Relaxed structures from a DFT study of these cases:
- an O vacancy with added F near the interface of amorphous HfO2 on amorphous SiO2
- an O vacancy near the interface of amorphous HfO2 on amorphous SiO2

They can include metastable forms and reference structures, such as a clean host or a free molecule. Learned potentials proposed many of the starting structures, and made any amorphous part.

A periodic cell (FHf40O150Si35, charge +1), relaxed in HSE06:
226
Lattice="11 0 0 0 11 0 0 0 24.3671" pbc="T T T"
O 6.92 3.64 0.142
Si 7.896 2.341 0.222
Hf 7.964 7.331 0.17
Hf 3.261 10.819 0.184
O 0.707 8.797 0.548
O 1.142 3.286 0.572
Hf 4.25 7.663 0.869
O 6.947 1.226 0.965
O 9.239 2.781 1.045
Hf 10.527 4.644 1.132
O 1.604 0.313 1.236
O 6.177 8.023 1.22
O 8.941 8.662 1.434
Hf 10.789 10.46 1.405
O 8.669 5.792 1.465
Hf 7.206 10.066 1.517
O 3.937 0.93 1.838
O 3.373 9.313 1.847
O 8.954 0.127 1.999
Hf 2.183 2.132 2.071
O 0.598 5.873 2.273
O 4.109 3.408 2.528
O 3.405 6.741 2.455
Hf 5.593 1.972 2.701
O 0.102 1.366 2.878
O 5.759 10.807 2.937
O 7.329 3.018 2.967
O 0.158 9.146 2.988
Hf 9.191 1.884 3.104
O 9.778 4.119 3.2
Hf 7.865 4.964 3.219
Hf 1.588 7.642 3.217
O 7.489 9.174 3.349
O 1.445 3.448 3.414
Hf 9.292 8.322 3.44
Hf 3.665 10.47 3.482
O 5.954 5.535 3.618
Hf 3.986 5.133 3.666
O 2.492 1.028 3.898
Hf 0.35 4.992 4.315
O 8.303 6.692 4.311
O 8.136 0.619 4.375
O 10.88 7.115 4.399
O 2.715 8.774 4.446
O 5.325 1.71 4.637
O 2.158 5.991 4.567
Hf 6.601 10.162 4.867
Hf 1.089 1.988 5.007
O 9.968 2.344 5.159
O 4.609 10.21 5.215
O 3.863 3.924 5.313
O 9.272 9.106 5.345
O 7.618 4.452 5.419
O 6.105 8.226 5.463
O 4.457 6.327 5.551
O 0.255 0.19 5.714
Hf 6.529 6.279 5.661
O 1.252 3.899 5.815
O 10.151 5.307 6.008
Hf 9.168 0.358 6.086
Hf 4.085 8.405 6.13
Hf 9.821 7.311 6.227
Hf 4.433 2.248 6.345
O 2.413 1.68 6.61
Hf 9.049 3.643 6.565
Hf 2.733 5.181 6.569
O 7.263 10.692 6.704
O 8.025 6.806 7.046
O 0.452 8.059 7.12
O 8.361 1.859 7.163
Hf 0.783 10.1 7.265
O 2.734 9.733 7.358
O 4.857 0.609 7.54
O 3.157 7.037 7.455
O 5.903 2.925 7.601
O 9.769 10.358 7.785
O 3.414 3.726 7.932
O 5.048 8.796 7.892
O 10.995 3.083 8.017
O 1.242 5.542 8.016
O 5.812 5.808 8.098
Hf 6.74 1.022 8.232
Hf 1.818 2.287 8.492
O 8.793 4.3 8.466
O 0.865 0.51 8.701
Hf 1.67 7.447 8.775
Hf 7.774 6.071 8.944
Hf 3.989 10.376 8.942
Hf 5.1 4.052 9.243
Hf 10.809 4.675 9.217
O 9.784 6.549 9.214
Hf 4.889 7.413 9.324
O 3.302 1.315 9.522
O 0.417 8.987 9.55
O 6.061 10.501 9.588
O 8.409 1.161 9.665
O 3.17 8.521 9.664
Hf 10.074 10.87 9.743
O 6.919 7.647 9.797
O 3.796 5.828 9.941
O 5.948 2.248 10.063
O 6.871 4.66 10.192
O 1.387 3.59 10.27
O 1.064 6.322 10.48
Hf 7.948 2.941 10.603
O 9.052 9.318 10.64
Hf 10.404 7.729 10.849
O 9.825 3.726 10.879
O 3.975 3.681 11.022
Hf 7.037 9.404 10.958
O 10.834 0.941 11.173
O 5.102 8.385 11.283
O 3.866 10.628 11.282
Hf 4.177 1.707 11.4
Hf 2.597 5.125 11.445
O 8.98 6.641 11.833
Hf 0.278 2.673 11.855
Si 4.158 9.343 12.209
O 7.322 10.896 12.197
O 2.383 1.961 12.419
O 7.834 2.449 12.466
O 0.327 7.966 12.553
O 5.415 1.587 12.917
O 0.98 4.445 12.906
O 7.238 8.207 12.893
O 2.905 8.743 13.034
Si 6.973 1.202 13.064
O 3.46 5.928 13.062
Si 8.37 7.061 13.235
O 5.197 9.756 13.423
Si 1.758 1.425 13.845
O 0.297 2.081 13.792
O 1.654 10.842 13.81
O 7.672 5.854 14.051
Si 0.007 7.654 14.086
Si 6.184 8.681 14.087
O 9.399 7.803 14.248
Si 2.173 9.43 14.321
O 9.63 4.202 14.365
Si 0.225 4.623 14.354
Si 4.343 6.077 14.396
O 5.393 7.328 14.398
O 7.391 0.936 14.615
O 5.064 4.63 14.619
O 0.375 6.195 14.628
O 0.913 8.655 14.954
O 2.686 1.871 15.07
Si 8.347 4.85 15.114
O 7.129 9.357 15.211
O 3.226 9.595 15.523
O 0.806 3.989 15.728
Si 7.706 10.812 15.702
O 7.22 3.881 15.782
O 3.613 6.375 15.836
Si 5.581 3.868 15.95
O 4.942 2.396 16.189
O 9.279 10.926 16.157
O 8.984 5.74 16.343
Si 3.419 1.938 16.497
O 0.192 1.637 16.914
Si 0.913 3.081 17.019
O 6.95 0.076 17.1
Si 3.451 9.946 17.065
O 4.959 4.632 17.247
O 3.356 0.536 17.276
Si 4.358 6.136 17.262
Si 9.961 0.7 17.403
O 2.469 2.93 17.405
O 4.933 9.476 17.439
O 5.731 6.955 17.542
Si 9.298 5.911 17.876
O 8.931 1.761 18.107
O 2.482 9.117 18.05
Si 6.245 10.066 18.122
O 9.816 4.22 18.268
O 0.225 3.922 18.377
O 3.297 6.555 18.401
O 10.538 6.745 18.386
O 7.169 8.799 18.561
O 10.369 10.702 18.595
O 8.021 6.298 18.73
F 7.444 3.73 18.764
Si 6.709 7.258 18.779
Si 8.81 3.025 19.027
Si 2.774 7.924 19.109
O 5.892 10.938 19.424
Si 10.862 7.322 19.894
O 1.42 7.626 19.882
Si 9.88 10.267 20.087
O 6.042 6.994 20.222
O 3.865 8.403 20.213
O 10.014 8.667 20.167
O 8.353 10.714 20.352
Si 6.882 0.315 20.625
O 9.235 2.948 20.564
O 6.96 1.919 20.773
O 10.491 6.222 21.025
O 10.784 0.012 21.186
Si 4.799 7.468 21.156
O 3.906 6.218 21.648
Si 8.013 2.772 21.661
O 7.47 4.233 22.006
O 6.229 10.783 21.972
O 5.405 8.331 22.396
O 0.862 1.935 22.595
Si 10.566 6.597 22.626
O 0.887 7.589 22.623
Si 0.323 0.395 22.657
O 2.423 4.165 22.747
O 4.992 4.178 22.843
Si 3.712 5.167 22.887
O 1.62 10.344 22.921
O 8.338 1.997 23.038
O 9.25 7.377 23.061
Si 6.089 9.641 23.066
Si 6.488 4.586 23.26
Si 1.871 2.838 23.5
Si 1.486 8.754 23.535
O 10.707 5.359 23.666
O 6.642 6.104 23.67
O 3.084 8.698 23.816
O 7.478 9.338 23.822
O 10.358 0.09 23.878
O 3.028 1.83 24.025
O 3.716 6.021 24.239
O 5.205 10.232 24.295

A periodic cell (FHf40O150Si35, charge +1), relaxed in HSE06:
226
Lattice="11 0 0 0 11 0 0 0 24.3671" pbc="T T T"
O 6.954 3.643 0.133
Si 7.939 2.346 0.204
Hf 7.95 7.314 0.162
Hf 3.182 10.698 0.237
O 0.667 8.615 0.435
O 1.103 3.228 0.566
O 6.987 1.206 0.94
Hf 4.273 7.579 0.884
O 9.259 2.784 1.083
Hf 10.548 4.644 1.114
Hf 10.716 10.229 1.239
O 1.486 0.21 1.29
O 6.184 8.005 1.283
O 8.966 8.677 1.413
O 8.679 5.78 1.47
Hf 7.226 10.05 1.506
O 3.898 0.842 1.868
O 3.308 9.224 1.884
O 9.029 0.121 1.976
Hf 2.138 2.056 2.08
O 0.624 5.861 2.283
O 4.189 3.358 2.508
O 3.438 6.68 2.479
Hf 5.625 1.93 2.678
O 0.188 9.066 2.934
O 5.784 10.77 2.919
O 0.194 1.543 3.03
O 7.358 2.977 2.986
Hf 9.249 1.877 3.093
O 9.816 4.117 3.223
Hf 7.889 4.929 3.206
Hf 1.65 7.618 3.229
O 1.625 3.514 3.431
O 7.552 9.19 3.354
Hf 9.327 8.29 3.457
Hf 3.676 10.433 3.502
O 5.975 5.474 3.642
Hf 3.995 5.045 3.652
O 2.532 0.996 3.948
Hf 0.396 4.981 4.319
O 8.318 6.664 4.293
O 8.204 0.608 4.376
O 10.921 7.091 4.429
O 2.748 8.749 4.494
O 5.376 1.674 4.634
O 2.201 5.986 4.599
Hf 6.647 10.172 4.869
Hf 1.128 2.005 5.017
O 9.995 2.374 5.239
O 4.653 10.199 5.225
O 3.915 3.911 5.343
O 9.333 9.077 5.354
O 7.666 4.436 5.46
O 6.167 8.227 5.479
O 4.51 6.324 5.577
Hf 6.577 6.267 5.646
O 0.297 0.204 5.739
O 1.294 3.899 5.843
Hf 9.213 0.387 6.1
O 10.206 5.298 6.058
Hf 4.15 8.393 6.143
Hf 4.481 2.223 6.334
Hf 9.901 7.307 6.256
Hf 9.094 3.659 6.607
Hf 2.785 5.196 6.573
O 2.467 1.689 6.651
O 7.312 10.711 6.705
O 8.095 6.772 7.056
O 0.518 8.075 7.142
O 8.398 1.876 7.189
Hf 0.827 10.118 7.295
O 2.777 9.727 7.413
O 3.233 7.045 7.482
O 4.923 0.606 7.559
O 5.939 2.932 7.6
O 9.814 10.405 7.816
O 5.112 8.822 7.913
O 3.461 3.753 7.962
O 1.307 5.575 8.04
O 0.052 3.135 8.102
O 5.896 5.842 8.124
Hf 6.793 1.045 8.252
Hf 1.884 2.318 8.524
O 8.777 4.214 8.647
O 0.927 0.546 8.716
Hf 1.76 7.481 8.792
Hf 7.839 6.147 8.976
Hf 4.051 10.382 8.955
Hf 5.159 4.092 9.223
O 9.86 6.568 9.196
Hf 10.93 4.73 9.288
Hf 4.984 7.448 9.353
O 3.379 1.318 9.535
O 0.497 9.04 9.539
O 6.152 10.539 9.634
O 8.507 1.292 9.666
O 3.262 8.534 9.716
O 7.029 7.75 9.786
Hf 10.14 10.976 9.757
O 3.898 5.855 9.94
O 6.094 2.328 10.073
O 1.454 3.656 10.33
O 6.902 4.769 10.258
Hf 8.088 3.133 10.43
O 1.137 6.364 10.502
O 9.126 9.425 10.671
Hf 10.473 7.801 10.826
O 4.056 3.674 10.969
O 9.879 3.837 11.009
Hf 7.118 9.475 11.032
O 10.899 1.113 11.133
O 5.224 8.391 11.311
O 3.982 10.629 11.321
Hf 4.25 1.717 11.394
Hf 2.748 5.129 11.47
O 8.983 6.795 11.765
Hf 0.351 2.773 11.976
O 7.453 0.134 12.125
Si 4.25 9.325 12.233
O 2.466 1.988 12.367
O 0.36 8.018 12.534
O 5.485 1.697 12.927
O 8 2.592 12.993
O 1.374 4.435 13.03
O 3.806 5.766 13.028
O 7.325 8.294 13.02
O 2.995 8.676 13.025
Si 6.975 1.205 13.207
Si 8.451 7.107 13.228
O 5.283 9.717 13.467
Si 1.927 1.48 13.84
O 0.393 1.925 13.777
O 10.021 4.458 13.899
O 7.777 5.817 13.912
O 2.213 10.925 13.913
Si 0.118 7.738 14.088
Si 6.205 8.618 14.219
O 7.758 3.249 14.277
O 9.512 7.715 14.294
Si 2.36 9.407 14.35
Si 0.544 4.781 14.407
Si 4.473 5.935 14.475
O 5.471 7.233 14.506
O 0.711 6.353 14.648
O 7.23 0.727 14.696
Si 8.607 4.647 14.656
O 0.921 8.892 14.859
O 2.737 2.232 14.991
O 5.225 4.561 14.973
O 7.05 9.245 15.438
O 3.361 9.263 15.601
O 3.412 6.212 15.686
O 0.7 4.045 15.829
Si 7.592 10.732 15.881
O 8.884 5.074 16.2
O 9.149 10.887 16.276
Si 5.316 3.803 16.413
Si 3.143 1.93 16.523
O 4.699 2.325 16.571
F 6.835 3.585 16.726
O 0.091 1.581 16.783
O 2.746 0.433 16.91
Si 0.711 3.057 17.118
Si 3.197 9.907 17.077
O 6.799 0.167 17.197
Si 3.887 6.167 17.239
Si 9.898 0.712 17.462
O 2.271 2.885 17.488
O 4.616 4.749 17.513
O 4.973 7.33 17.514
Si 8.667 5.605 17.752
O 7.326 6.463 17.838
O 4.592 9.932 17.795
O 2.198 9.048 17.986
O 9.005 1.82 18.26
O 2.686 6.437 18.26
Si 6.031 10.304 18.298
O 10.924 3.599 18.423
O 9.87 6.519 18.359
Si 6.232 7.401 18.524
O 6.801 8.912 18.591
O 10.328 10.643 18.597
O 8.467 4.348 18.733
Si 2.346 7.825 19.037
Si 9.485 3.152 19.051
O 5.852 0.194 19.606
O 0.921 7.597 19.676
Si 10.382 7.189 19.754
O 5.774 6.953 20.017
O 9.617 8.584 20.082
Si 9.784 10.19 20.059
O 3.464 8.201 20.164
O 8.341 10.811 20.408
Si 6.929 0.501 20.743
O 9.514 2.933 20.665
O 7.071 2.092 20.856
O 10.233 6.165 21.013
Si 4.61 7.447 21.043
O 10.838 10.785 21.139
Si 8.23 2.874 21.657
O 3.857 6.189 21.717
O 7.675 4.33 22.064
O 5.319 8.451 22.139
O 6.303 10.936 22.104
O 0.901 7.475 22.491
Si 0.348 0.269 22.581
O 0.902 1.81 22.574
Si 10.524 6.552 22.572
O 2.494 4.052 22.793
O 5.091 4.154 22.755
Si 3.77 5.083 22.908
O 1.651 10.23 22.924
Si 6.026 9.648 22.995
O 8.473 2.06 23.055
O 9.292 7.402 23.125
Si 6.567 4.59 23.225
Si 1.501 8.601 23.45
Si 1.86 2.744 23.514
O 10.696 5.327 23.639
O 6.624 6.119 23.664
O 3.074 8.54 23.83
O 7.383 9.264 23.803
O 10.34 10.965 23.773
O 2.969 1.733 24.13
O 3.807 5.891 24.297
O 5.108 10.139 24.254

A periodic cell (FHf40O150Si35, net moment 1 μB), relaxed in HSE06:
226
Lattice="11 0 0 0 11 0 0 0 24.3671" pbc="T T T"
O 6.966 3.688 0.04
Hf 8.019 7.362 0.139
Si 7.933 2.382 0.165
Hf 3.298 10.766 0.21
O 1.165 3.252 0.549
O 0.757 8.755 0.56
O 6.976 1.271 0.923
Hf 4.314 7.608 0.884
O 9.25 2.819 1.05
Hf 10.564 4.62 1.123
O 6.227 8.019 1.214
O 1.639 0.249 1.272
O 8.995 8.716 1.404
Hf 10.799 10.423 1.394
O 8.707 5.829 1.485
Hf 7.23 10.083 1.475
O 3.966 0.903 1.862
O 3.445 9.283 1.864
O 8.968 0.15 1.967
Hf 2.197 2.088 2.057
O 0.645 5.844 2.272
O 4.149 3.392 2.528
O 3.44 6.706 2.461
Hf 5.628 1.961 2.69
O 0.126 1.356 2.859
O 5.815 10.801 2.923
O 7.354 3.017 2.97
O 0.181 9.118 2.991
Hf 9.218 1.879 3.086
O 9.807 4.11 3.206
Hf 7.902 4.963 3.209
Hf 1.62 7.62 3.214
O 7.527 9.152 3.311
O 1.48 3.417 3.41
Hf 9.317 8.286 3.412
Hf 3.708 10.454 3.487
O 5.991 5.516 3.63
Hf 4.024 5.101 3.672
O 2.516 0.998 3.906
Hf 0.393 4.964 4.309
O 8.341 6.668 4.327
O 8.18 0.597 4.365
O 10.916 7.085 4.387
O 2.747 8.749 4.449
O 5.345 1.682 4.628
O 2.198 5.964 4.573
Hf 6.657 10.121 4.847
Hf 1.129 1.964 5.013
O 10.01 2.318 5.159
O 4.667 10.169 5.205
O 3.902 3.889 5.32
O 9.298 9.078 5.316
O 7.655 4.425 5.434
O 6.152 8.186 5.454
O 4.495 6.293 5.564
O 0.297 0.159 5.712
Hf 6.566 6.24 5.685
O 1.29 3.871 5.813
O 10.192 5.28 6.004
Hf 9.212 0.331 6.074
Hf 4.127 8.368 6.125
Hf 9.854 7.285 6.208
Hf 4.468 2.206 6.345
O 2.447 1.647 6.622
Hf 9.094 3.615 6.563
Hf 2.771 5.144 6.576
O 7.312 10.653 6.689
O 8.076 6.777 7.059
O 0.482 8.029 7.118
O 8.4 1.827 7.152
Hf 0.83 10.068 7.262
O 2.782 9.696 7.354
O 4.908 0.558 7.532
O 3.19 7.002 7.457
O 5.942 2.878 7.595
O 9.816 10.331 7.78
O 3.455 3.685 7.939
O 5.093 8.741 7.885
O 0.055 3.038 8.03
O 1.279 5.505 8.01
O 5.868 5.762 8.082
Hf 6.789 0.975 8.227
Hf 1.867 2.241 8.521
O 8.847 4.25 8.476
O 0.919 0.458 8.715
Hf 1.702 7.403 8.78
Hf 4.047 10.323 8.939
Hf 7.826 6.024 8.951
Hf 5.153 4.008 9.239
Hf 10.872 4.627 9.239
O 9.836 6.497 9.223
Hf 4.928 7.363 9.328
O 3.368 1.253 9.511
O 8.459 1.122 9.646
O 0.454 8.942 9.56
O 6.117 10.434 9.583
O 3.214 8.475 9.664
Hf 10.119 10.828 9.746
O 6.95 7.591 9.796
O 3.865 5.771 9.94
O 6.007 2.197 10.052
O 6.923 4.609 10.187
O 1.433 3.545 10.293
O 1.121 6.259 10.475
Hf 8.025 2.898 10.591
O 9.094 9.281 10.652
O 9.881 3.713 10.907
Hf 10.432 7.673 10.851
O 4.039 3.627 11.015
Hf 7.072 9.329 10.977
O 10.841 0.949 11.157
O 5.14 8.328 11.313
O 3.94 10.573 11.297
Hf 4.257 1.65 11.38
Hf 2.676 5.069 11.479
O 8.953 6.649 11.803
Hf 0.325 2.642 11.92
Si 4.203 9.295 12.246
O 7.326 10.842 12.168
O 2.424 1.883 12.313
O 7.913 2.369 12.442
O 0.386 7.807 12.534
O 5.475 1.564 12.918
O 1.194 4.369 12.999
O 7.258 8.155 12.983
Si 7.027 1.146 13.055
O 3.599 5.852 13.064
O 2.922 8.721 13.055
Si 8.405 7 13.254
O 5.218 9.687 13.486
Si 1.96 1.492 13.842
O 0.424 1.933 13.799
O 7.763 5.762 14.052
Si 0.086 7.606 14.089
O 2.167 10.942 14.096
O 9.856 4.262 14.172
Si 6.198 8.615 14.181
O 9.478 7.686 14.255
Si 0.431 4.628 14.45
Si 4.423 5.968 14.447
Si 2.283 9.389 14.405
O 5.391 7.278 14.523
O 7.441 0.826 14.58
O 5.276 4.597 14.601
O 0.606 6.211 14.703
O 2.908 2.33 14.835
O 0.848 8.805 14.833
Si 8.552 4.718 15.015
O 7.111 9.303 15.319
O 7.515 3.517 15.365
O 3.207 9.181 15.709
Si 5.974 3.777 15.788
O 3.552 6.048 15.822
Si 7.668 10.787 15.768
O 0.758 3.903 15.859
Si 3.511 2.109 16.314
O 5.062 2.551 16.273
O 9.207 10.879 16.279
O 9.049 5.453 16.367
O 3.375 0.577 16.706
O 0.325 1.406 16.849
O 6.785 0.194 17.05
Si 0.936 2.909 17.127
F 6.111 4.688 17.076
Si 3.328 10.041 17.07
O 2.533 2.853 17.361
Si 3.92 6.316 17.378
Si 10.013 0.651 17.46
O 5.295 7.144 17.506
O 4.728 9.684 17.717
Si 8.947 5.743 17.953
O 2.713 7.102 18.079
O 9.153 1.827 18.195
O 2.246 9.647 18.205
Si 6.106 10.301 18.193
O 4.021 4.96 18.314
O 7.665 6.571 18.349
O 0.209 3.41 18.494
O 10.226 6.587 18.477
Si 6.397 7.456 18.644
O 6.948 8.981 18.573
O 10.344 10.594 18.642
O 8.784 4.351 18.733
Si 9.709 3.092 19.051
Si 2.408 8.304 19.11
O 5.883 0.244 19.468
O 1.04 7.961 19.828
Si 10.574 7.322 19.875
O 5.797 7.134 20.109
Si 9.79 10.211 20.119
O 9.636 8.605 20.209
O 3.553 8.482 20.252
O 8.335 10.835 20.391
Si 6.913 0.528 20.66
O 9.603 2.838 20.66
O 7.096 2.113 20.796
O 10.473 6.225 21.069
Si 4.612 7.591 21.104
O 10.803 10.845 21.217
Si 8.281 2.849 21.608
O 3.81 6.317 21.69
O 7.763 4.328 21.983
O 6.256 10.948 22.004
O 5.332 8.486 22.274
Si 0.379 0.331 22.638
O 0.961 1.863 22.567
O 5.153 4.277 22.615
Si 10.641 6.589 22.645
O 1.01 7.507 22.646
O 2.551 4.112 22.771
Si 3.815 5.165 22.846
O 1.685 10.289 22.942
O 8.47 2.047 23.023
Si 6.095 9.718 23.003
Si 6.64 4.643 23.12
O 9.397 7.448 23.138
Si 1.932 2.797 23.492
O 6.753 6.163 23.564
Si 1.549 8.697 23.553
O 10.743 5.331 23.67
O 7.472 9.334 23.763
O 10.427 0.074 23.883
O 3.144 8.64 23.858
O 3.062 1.795 24.085
O 3.891 5.937 24.255
O 5.251 10.261 24.294

A periodic cell (FHf40O150Si35, charge -1), relaxed in HSE06:
226
Lattice="11 0 0 0 11 0 0 0 24.3671" pbc="T T T"
O 6.97 3.692 0.082
Si 7.935 2.383 0.187
Hf 8 7.357 0.154
Hf 3.285 10.763 0.212
O 1.162 3.268 0.561
O 0.751 8.759 0.551
O 6.97 1.267 0.928
Hf 4.301 7.609 0.885
O 9.251 2.817 1.076
Hf 10.55 4.627 1.128
O 6.21 8.021 1.229
O 1.625 0.258 1.27
O 8.987 8.721 1.4
Hf 10.789 10.424 1.385
O 8.696 5.837 1.506
Hf 7.22 10.082 1.474
O 3.959 0.898 1.865
O 3.426 9.288 1.861
O 8.962 0.149 1.964
Hf 2.195 2.093 2.06
O 0.635 5.849 2.269
O 4.137 3.392 2.528
O 3.428 6.711 2.463
Hf 5.617 1.962 2.697
O 0.117 1.357 2.87
O 5.806 10.797 2.925
O 7.344 3.014 2.984
O 0.17 9.121 2.982
Hf 9.208 1.877 3.096
O 9.797 4.112 3.216
Hf 7.889 4.964 3.24
Hf 1.608 7.624 3.212
O 7.512 9.143 3.302
O 1.471 3.422 3.41
Hf 9.306 8.284 3.405
Hf 3.7 10.456 3.489
O 5.974 5.51 3.647
Hf 4.007 5.102 3.679
O 2.505 0.997 3.907
Hf 0.379 4.97 4.308
O 8.335 6.674 4.339
O 8.159 0.589 4.359
O 10.904 7.092 4.378
O 2.731 8.756 4.445
O 5.312 1.685 4.624
O 2.18 5.97 4.57
Hf 6.647 10.101 4.848
Hf 1.107 1.959 5.007
O 9.991 2.308 5.157
O 4.658 10.164 5.204
O 3.871 3.89 5.317
O 9.273 9.086 5.301
O 7.653 4.433 5.443
O 6.132 8.171 5.456
O 4.468 6.29 5.568
O 0.276 0.152 5.709
Hf 6.537 6.226 5.724
O 1.264 3.872 5.809
O 10.178 5.29 6
Hf 9.189 0.33 6.072
Hf 4.102 8.366 6.13
Hf 9.829 7.29 6.197
Hf 4.433 2.205 6.346
O 2.413 1.651 6.618
Hf 9.1 3.61 6.579
Hf 2.739 5.146 6.581
O 7.286 10.654 6.684
O 8.369 1.831 7.14
O 8.062 6.798 7.063
O 0.454 8.022 7.113
O 2.756 9.702 7.349
Hf 0.802 10.06 7.265
O 3.142 7.008 7.44
O 4.876 0.56 7.528
O 5.908 2.885 7.578
O 9.78 10.318 7.765
O 3.421 3.684 7.93
O 5.066 8.736 7.883
O 0.001 3.056 8.001
O 1.253 5.502 8.025
O 5.852 5.776 8.046
Hf 6.755 0.983 8.227
Hf 1.818 2.248 8.521
O 8.81 4.266 8.465
O 0.866 0.474 8.691
Hf 1.674 7.402 8.791
Hf 4.027 10.324 8.944
Hf 7.805 6.041 8.952
Hf 5.116 4.006 9.234
Hf 10.829 4.633 9.245
O 9.804 6.497 9.259
Hf 4.913 7.362 9.334
O 3.317 1.25 9.496
O 0.433 8.949 9.541
O 8.421 1.135 9.632
O 6.09 10.442 9.577
O 3.192 8.468 9.655
Hf 10.07 10.836 9.732
O 6.94 7.606 9.793
O 3.84 5.769 9.931
O 5.968 2.206 10.026
O 6.878 4.629 10.174
O 1.378 3.539 10.271
O 1.097 6.281 10.502
Hf 7.96 2.907 10.593
O 9.068 9.288 10.644
O 9.821 3.717 10.885
Hf 10.425 7.697 10.885
O 3.988 3.612 10.981
Hf 7.055 9.353 11.003
O 10.812 0.954 11.118
O 5.129 8.324 11.275
O 3.889 10.557 11.256
Hf 4.163 1.644 11.394
Hf 2.643 5.057 11.494
Hf 0.253 2.65 11.916
O 8.986 6.687 11.879
O 7.327 10.904 12.136
Si 4.186 9.281 12.205
O 2.348 1.901 12.323
O 7.838 2.423 12.443
O 0.365 7.953 12.558
O 5.413 1.545 12.879
O 1.07 4.365 12.977
O 3.614 5.771 13.036
O 7.263 8.225 12.972
O 2.94 8.659 13.015
Si 6.975 1.182 13.055
Si 8.412 7.085 13.314
O 5.22 9.716 13.405
Si 1.833 1.428 13.829
O 0.299 1.879 13.755
O 2.033 10.859 13.929
O 7.748 5.89 14.129
Si 0.065 7.668 14.109
O 9.693 4.218 14.185
Si 6.159 8.639 14.162
O 9.466 7.854 14.281
Si 0.264 4.624 14.42
O 5.375 7.284 14.423
Si 2.325 9.357 14.364
Si 4.389 5.953 14.467
O 7.407 0.86 14.567
O 0.452 6.206 14.623
O 2.724 2.207 14.886
O 5.146 4.623 14.895
O 0.962 8.717 14.925
Si 8.395 4.721 15.072
O 7.04 9.353 15.313
O 7.261 3.704 15.485
O 3.383 9.325 15.572
O 3.384 6.361 15.696
O 0.677 3.94 15.818
Si 7.629 10.831 15.764
O 4.885 2.396 16.265
Si 5.742 3.82 16.338
O 9.171 10.927 16.276
Si 3.35 2.036 16.371
O 9.086 5.402 16.387
O 0.23 1.496 16.833
O 2.969 0.542 16.856
Si 3.283 9.995 17.039
O 6.797 0.239 17.07
Si 0.853 2.99 17.113
Si 4.015 6.206 17.192
O 4.758 4.815 17.325
O 2.441 2.937 17.372
Si 9.95 0.722 17.463
O 5.133 7.365 17.479
F 6.584 3.441 17.69
O 4.671 9.905 17.773
Si 8.857 5.761 17.934
O 2.266 9.165 17.975
O 7.488 6.542 18.09
O 9.105 1.878 18.247
Si 6.101 10.376 18.214
O 2.865 6.55 18.29
O 0.133 3.502 18.479
O 10.064 6.694 18.473
Si 6.319 7.496 18.556
O 6.9 9.014 18.568
O 10.329 10.651 18.627
O 8.763 4.465 18.874
Si 2.477 7.943 19.022
Si 9.656 3.163 19.076
O 5.925 0.287 19.514
O 1.095 7.727 19.77
Si 10.563 7.307 19.869
O 5.837 7.09 20.057
Si 9.83 10.261 20.117
O 3.567 8.367 20.168
O 9.754 8.659 20.258
O 8.369 10.847 20.443
Si 6.952 0.556 20.698
O 9.615 2.872 20.691
O 7.114 2.138 20.856
O 10.408 6.221 21.074
Si 4.652 7.551 21.051
O 10.855 10.913 21.195
Si 8.304 2.879 21.642
O 3.869 6.286 21.69
O 7.779 4.352 22.039
O 6.284 10.969 22.038
O 5.341 8.495 22.21
Si 0.393 0.352 22.637
O 0.969 1.882 22.588
Si 10.611 6.591 22.639
O 0.977 7.52 22.63
O 5.157 4.243 22.66
O 2.555 4.12 22.779
Si 3.831 5.157 22.858
O 1.692 10.298 22.948
Si 6.087 9.709 22.986
O 8.496 2.069 23.055
Si 6.638 4.639 23.158
O 9.37 7.445 23.153
Si 1.937 2.812 23.51
Si 1.539 8.698 23.541
O 6.715 6.163 23.598
O 10.73 5.341 23.677
O 3.133 8.627 23.849
O 7.452 9.318 23.77
O 10.428 0.072 23.87
O 3.061 1.808 24.11
O 3.881 5.935 24.264
O 5.227 10.236 24.278
